Relaxed structures: Fm-3m K2O(111) on Fm-3m PoO2(111)

3 cells of K2O(111) on 4 of PoO2(111), with [11-2] along [10-1]; the film is strained by −0.8% and −0.8% in the plane and +1.0% along its normal. The learned potential PET-MAD placed the film on the substrate, for up to three pairs of terminations. DFT then relaxed up to 6 Å on each side of the interface, with the rest of the substrate held and the rest of the film rigid, and the same atoms of each slab alone.

The strained slab of Fm-3m K2O(111) alone (30 K and 15 O atoms), relaxed in r2SCAN+rVV10:
45
Lattice="7.6918 0 0 -3.8459 6.6613 0 0 0 30.24" pbc="T T F"
K 0.406 1.052 6.751
K 4.252 3.273 6.751
K 0.406 5.493 6.751
O 2.972 1.053 7.754
O -0.874 3.274 7.754
O 2.972 5.494 7.754
K 5.535 1.052 8.673
K 1.689 3.273 8.673
K -2.156 5.493 8.673
K 2.973 1.053 10.506
K -0.873 3.274 10.506
K 2.973 5.494 10.506
O 5.539 1.054 11.426
O 1.693 3.274 11.426
O -2.153 5.495 11.426
K 0.411 1.054 12.351
K 4.257 3.274 12.351
K 0.411 5.495 12.351
K 5.539 1.054 14.198
K 1.693 3.274 14.198
K -2.153 5.495 14.198
O 0.411 1.054 15.121
O 4.257 3.274 15.121
O 0.411 5.495 15.121
K 2.975 1.054 16.045
K -0.871 3.274 16.045
K 2.975 5.495 16.045
K 0.411 1.054 17.891
K 4.257 3.274 17.891
K 0.411 5.495 17.891
O 2.981 1.051 18.794
O -0.865 3.272 18.794
O 2.981 5.492 18.794
K 5.539 1.05 19.724
K 1.693 3.27 19.724
K -2.153 5.491 19.724
K 2.98 1.05 21.557
K -0.866 3.271 21.557
K 2.98 5.491 21.557
O 5.544 1.047 22.476
O 1.698 3.268 22.476
O -2.148 5.488 22.476
K 0.416 1.046 23.535
K 4.262 3.267 23.535
K 0.416 5.487 23.535
